Relaxed structures: P63mc GaN(0001)B on P63/mmc WSe2(0001)

4 cells of GaN(0001)B on 4 of WSe2(0001), with [11-20] along [11-20]; the film is strained by +3.7% and +3.7% in the plane and −1.7% along its normal. The learned potential PET-MAD placed the film on the substrate, for up to three pairs of terminations. DFT then relaxed up to 6 Å on each side of the interface, with the rest of the substrate held and the rest of the film rigid, and the same atoms of each slab alone.

The interface (36 Ga, 36 N, 32 Se and 16 W atoms), relaxed in r2SCAN+rVV10:
120
Lattice="6.5986 0 0 -3.2993 5.7146 0 0 0 61.44" pbc="T T F"
Se 1.656 0.946 6.757
Se 4.955 0.946 6.757
Se 0.006 3.803 6.757
Se 3.306 3.803 6.757
W 0.004 1.898 8.421
W 3.303 1.898 8.421
W -1.646 4.755 8.421
W 1.653 4.755 8.421
Se 1.653 0.945 10.081
Se 4.953 0.945 10.081
Se 0.004 3.803 10.081
Se 3.303 3.803 10.081
Se 0 1.905 13.397
Se 3.299 1.905 13.397
Se -1.65 4.762 13.397
Se 1.65 4.762 13.397
W 1.65 0.952 15.063
W 4.949 0.952 15.063
W 0 3.81 15.063
W 3.299 3.81 15.063
Se 0 1.905 16.729
Se 3.299 1.905 16.729
Se -1.65 4.762 16.729
Se 1.65 4.762 16.729
Se 1.65 0.952 19.939
Se 4.949 0.952 19.939
Se 0 3.81 19.939
Se 3.299 3.81 19.939
W 0 1.905 21.605
W 3.299 1.905 21.605
W -1.65 4.762 21.605
W 1.65 4.762 21.605
Se 1.65 0.952 23.271
Se 4.949 0.952 23.271
Se 0 3.81 23.271
Se 3.299 3.81 23.271
Se 1.639 2.86 26.498
Se 4.938 2.867 26.511
Se -0.017 5.714 26.511
Se 3.295 5.714 26.511
W -0.008 1.91 28.165
W 3.284 1.91 28.165
W -1.66 4.765 28.189
W 1.639 4.761 28.165
Se 3.303 0.012 29.831
Se 6.573 0.011 29.831
Se 4.937 2.843 29.831
Se 1.638 2.86 29.829
N 1.61 0.991 32.688
N -0.015 3.805 32.688
N 3.235 3.805 32.688
Ga 1.61 2.867 33.159
Ga -1.689 3.141 33.196
Ga -3.102 5.588 33.196
Ga -0.277 5.588 33.195
N 3.278 0.022 35.132
N 6.538 0.022 35.132
N 4.908 2.845 35.132
N 1.608 2.868 35.17
Ga 1.609 0.994 35.705
Ga 4.908 0.963 35.714
Ga -0.014 3.805 35.705
Ga 3.231 3.805 35.705
N 1.609 0.963 37.668
N 4.908 0.963 37.668
N -0.041 3.82 37.668
N 3.258 3.82 37.668
Ga 3.258 0.011 38.254
Ga 6.558 0.011 38.254
Ga 1.609 2.868 38.254
Ga 4.908 2.868 38.254
N 3.257 0.012 40.215
N 6.557 0.012 40.215
N 1.608 2.869 40.215
N 4.907 2.869 40.215
Ga 1.608 0.965 40.802
Ga 4.907 0.965 40.802
Ga -0.042 3.822 40.802
Ga 3.257 3.822 40.802
N 1.609 0.963 42.762
N 4.908 0.963 42.762
N -0.041 3.82 42.762
N 3.258 3.82 42.762
Ga 3.258 0.011 43.348
Ga 6.558 0.011 43.348
Ga 1.609 2.868 43.348
Ga 4.908 2.868 43.348
N 3.257 0.012 45.31
N 6.557 0.012 45.31
N 1.608 2.869 45.31
N 4.907 2.869 45.31
Ga 1.608 0.965 45.897
Ga 4.907 0.965 45.897
Ga -0.042 3.822 45.897
Ga 3.257 3.822 45.897
N 1.609 0.963 47.857
N 4.908 0.963 47.857
N -0.041 3.82 47.857
N 3.258 3.82 47.857
Ga 3.258 0.011 48.443
Ga 6.558 0.011 48.443
Ga 1.609 2.868 48.443
Ga 4.908 2.868 48.443
N 3.279 0.024 50.422
N 6.535 0.019 50.411
N 4.907 2.841 50.411
N 1.607 2.869 50.38
Ga 1.611 0.944 50.92
Ga -0.063 3.83 50.927
Ga 3.278 3.825 50.922
Ga 4.907 0.964 51.169
N 1.599 1.017 52.858
N 0.003 3.782 52.867
N 3.21 3.785 52.854
Ga 1.604 2.871 53.075
N 4.909 0.959 53.26
Ga -1.69 3.085 53.667
Ga -3.153 5.609 53.663
Ga -0.26 5.601 53.675
N -1.708 4.773 54.724

The strained slab of P63mc GaN(0001)B alone (36 Ga and 36 N atoms), relaxed in r2SCAN+rVV10:
72
Lattice="6.5986 0 0 -3.2993 5.7146 0 0 0 35.84" pbc="T T F"
N 1.599 0.996 6.932
N -0.026 3.81 6.932
N 3.224 3.81 6.932
Ga 1.599 2.872 7.381
Ga -1.7 3.151 7.422
Ga -3.108 5.589 7.423
Ga -0.292 5.59 7.422
N 3.268 0.025 9.362
N 6.529 0.025 9.362
N 4.899 2.849 9.362
N 1.599 2.872 9.402
Ga 1.599 0.999 9.932
Ga 4.899 0.967 9.941
Ga -0.023 3.808 9.932
Ga 3.221 3.808 9.932
N 1.6 0.966 11.896
N 4.899 0.966 11.896
N -0.05 3.824 11.896
N 3.249 3.824 11.896
Ga 3.249 0.014 12.482
Ga 6.549 0.014 12.482
Ga 1.6 2.871 12.482
Ga 4.899 2.871 12.482
N 3.248 0.015 14.444
N 6.548 0.015 14.444
N 1.599 2.873 14.444
N 4.898 2.873 14.444
Ga 1.599 0.968 15.031
Ga 4.898 0.968 15.031
Ga -0.051 3.825 15.031
Ga 3.248 3.825 15.031
N 1.6 0.966 16.991
N 4.899 0.966 16.991
N -0.05 3.824 16.991
N 3.249 3.824 16.991
Ga 3.249 0.014 17.577
Ga 6.549 0.014 17.577
Ga 1.6 2.871 17.577
Ga 4.899 2.871 17.577
N 3.248 0.015 19.538
N 6.548 0.015 19.538
N 1.599 2.873 19.538
N 4.898 2.873 19.538
Ga 1.599 0.968 20.125
Ga 4.898 0.968 20.125
Ga -0.051 3.825 20.125
Ga 3.248 3.825 20.125
N 1.6 0.966 22.085
N 4.899 0.966 22.085
N -0.05 3.824 22.085
N 3.249 3.824 22.085
Ga 3.249 0.014 22.672
Ga 6.549 0.014 22.672
Ga 1.6 2.871 22.672
Ga 4.899 2.871 22.672
N 6.526 0.023 24.64
N 4.898 2.844 24.64
N 1.598 2.872 24.608
N 3.27 0.027 24.651
Ga 1.602 0.947 25.149
Ga -0.072 3.833 25.155
Ga 3.269 3.828 25.15
Ga 4.898 0.967 25.398
N 1.591 1.02 27.086
N -0.006 3.785 27.096
N 3.201 3.789 27.082
Ga 1.595 2.874 27.303
N 4.901 0.962 27.488
Ga -1.699 3.088 27.895
Ga -3.162 5.613 27.892
Ga -0.269 5.604 27.903
N -1.716 4.776 28.952

The interface (36 Ga, 36 N, 32 Se and 16 W atoms), relaxed in r2SCAN+rVV10:
120
Lattice="6.5986 0 0 -3.2993 5.7146 0 0 0 60.48" pbc="T T F"
Se 1.656 0.946 6.844
Se 4.955 0.946 6.844
Se 0.006 3.803 6.844
Se 3.306 3.803 6.844
W 0.004 1.898 8.508
W 3.303 1.898 8.508
W -1.646 4.755 8.508
W 1.653 4.755 8.508
Se 1.653 0.945 10.168
Se 4.953 0.945 10.168
Se 0.004 3.803 10.168
Se 3.303 3.803 10.168
Se 0 1.905 13.484
Se 3.299 1.905 13.484
Se -1.65 4.762 13.484
Se 1.65 4.762 13.484
W 1.65 0.952 15.15
W 4.949 0.952 15.15
W 0 3.81 15.15
W 3.299 3.81 15.15
Se 0 1.905 16.816
Se 3.299 1.905 16.816
Se -1.65 4.762 16.816
Se 1.65 4.762 16.816
Se 1.65 0.952 20.026
Se 4.949 0.952 20.026
Se 0 3.81 20.026
Se 3.299 3.81 20.026
W 0 1.905 21.692
W 3.299 1.905 21.692
W -1.65 4.762 21.692
W 1.65 4.762 21.692
Se 1.65 0.952 23.358
Se 4.949 0.952 23.358
Se 0 3.81 23.358
Se 3.299 3.81 23.358
Se 3.295 0.001 26.585
Se 1.649 2.86 26.592
Se 4.941 2.86 26.593
Se 3.295 5.711 26.592
W -0.005 1.906 28.242
W 3.294 1.892 28.259
W -1.643 4.77 28.259
W 1.633 4.77 28.259
Se 3.295 0.001 29.941
Se 1.65 2.862 29.917
Se 4.939 2.861 29.916
Se 3.294 5.709 29.918
Ga -0.021 1.918 32.096
N 1.503 1.037 33.057
N 5.055 1.037 33.057
N -0.02 3.677 33.058
N 3.28 3.822 33.148
Ga 3.279 0.012 33.413
Ga 1.735 2.93 33.756
Ga 4.823 2.93 33.756
Ga 3.279 5.605 33.756
N 3.279 0.012 35.471
N 6.579 0.008 35.689
N 1.633 2.871 35.689
N 4.926 2.871 35.689
Ga 1.64 0.958 36.197
Ga 4.918 0.958 36.197
Ga -0.02 3.834 36.197
Ga 3.279 3.822 36.247
N 1.629 0.965 38.168
N 4.929 0.965 38.168
N -0.02 3.822 38.168
N 3.279 3.822 38.168
Ga 3.279 0.012 38.755
Ga 6.578 0.012 38.755
Ga 1.629 2.869 38.755
Ga 4.929 2.869 38.755
N 3.278 0.011 40.715
N 6.578 0.011 40.715
N 1.629 2.868 40.715
N 4.928 2.868 40.715
Ga 1.629 0.963 41.301
Ga 4.928 0.963 41.301
Ga -0.021 3.82 41.301
Ga 3.278 3.82 41.301
N 1.629 0.965 43.262
N 4.929 0.965 43.262
N -0.02 3.822 43.262
N 3.279 3.822 43.262
Ga 3.279 0.012 43.849
Ga 6.578 0.012 43.849
Ga 1.629 2.869 43.849
Ga 4.929 2.869 43.849
N 3.278 0.011 45.809
N 6.578 0.011 45.809
N 1.629 2.868 45.809
N 4.928 2.868 45.809
Ga 1.629 0.963 46.395
Ga 4.928 0.963 46.395
Ga -0.021 3.82 46.395
Ga 3.278 3.82 46.395
N 1.629 0.965 48.357
N 4.929 0.965 48.357
N -0.02 3.822 48.357
N 3.279 3.822 48.357
Ga 3.279 0.012 48.944
Ga 6.578 0.012 48.944
Ga 1.629 2.869 48.944
Ga 4.929 2.869 48.944
N 3.278 0.01 50.88
N 6.578 0.003 50.905
N 1.635 2.87 50.905
N 4.922 2.871 50.904
Ga 3.279 3.821 51.399
Ga 1.669 0.94 51.523
Ga 4.89 0.94 51.521
Ga -0.021 3.864 51.522
N 1.577 0.993 53.448
N 4.977 0.991 53.447
N -0.022 3.764 53.448
N 3.278 3.82 53.468
Ga -0.021 0.072 53.687
Ga -1.618 2.837 53.688
Ga 1.575 2.839 53.687

The strained slab of P63mc GaN(0001)B alone (36 Ga and 36 N atoms), relaxed in r2SCAN+rVV10:
72
Lattice="6.5986 0 0 -3.2993 5.7146 0 0 0 34.56" pbc="T T F"
Ga -0.024 1.917 6.474
N 1.503 1.036 7.402
N 5.048 1.035 7.402
N -0.024 3.681 7.402
N 3.275 3.822 7.54
Ga 3.275 0.013 7.759
Ga 1.735 2.933 8.115
Ga 4.815 2.933 8.115
Ga 3.275 5.601 8.115
N 3.275 0.012 9.826
N 6.574 0.015 10.048
N 1.624 2.869 10.048
N 4.927 2.869 10.048
Ga 1.636 0.959 10.56
Ga 4.915 0.959 10.56
Ga -0.024 3.834 10.56
Ga 3.275 3.822 10.601
N 1.626 0.965 12.528
N 4.925 0.965 12.528
N -0.024 3.822 12.528
N 3.275 3.822 12.528
Ga 3.275 0.012 13.115
Ga 6.575 0.012 13.115
Ga 1.626 2.87 13.115
Ga 4.925 2.87 13.115
N 3.275 0.011 15.075
N 6.574 0.011 15.075
N 1.625 2.868 15.075
N 4.924 2.868 15.075
Ga 1.625 0.963 15.661
Ga 4.924 0.963 15.661
Ga -0.025 3.82 15.661
Ga 3.274 3.82 15.661
N 1.626 0.965 17.622
N 4.925 0.965 17.622
N -0.024 3.822 17.622
N 3.275 3.822 17.622
Ga 3.275 0.012 18.209
Ga 6.575 0.012 18.209
Ga 1.626 2.87 18.209
Ga 4.925 2.87 18.209
N 3.275 0.011 20.169
N 6.574 0.011 20.169
N 1.625 2.868 20.169
N 4.924 2.868 20.169
Ga 1.625 0.963 20.756
Ga 4.924 0.963 20.756
Ga -0.025 3.82 20.756
Ga 3.274 3.82 20.756
N 1.626 0.965 22.717
N 4.925 0.965 22.717
N -0.024 3.822 22.717
N 3.275 3.822 22.717
Ga 3.275 0.012 23.304
Ga 6.575 0.012 23.304
Ga 1.626 2.87 23.304
Ga 4.925 2.87 23.304
N 3.274 0.01 25.24
N 6.575 0.003 25.265
N 1.631 2.871 25.265
N 4.918 2.871 25.265
Ga 3.275 3.821 25.759
Ga 1.665 0.941 25.883
Ga 4.887 0.94 25.881
Ga -0.025 3.864 25.882
N 1.573 0.993 27.809
N 4.973 0.991 27.808
N -0.026 3.764 27.808
N 3.275 3.82 27.828
Ga -0.025 0.072 28.048
Ga -1.622 2.837 28.048
Ga 1.571 2.84 28.048
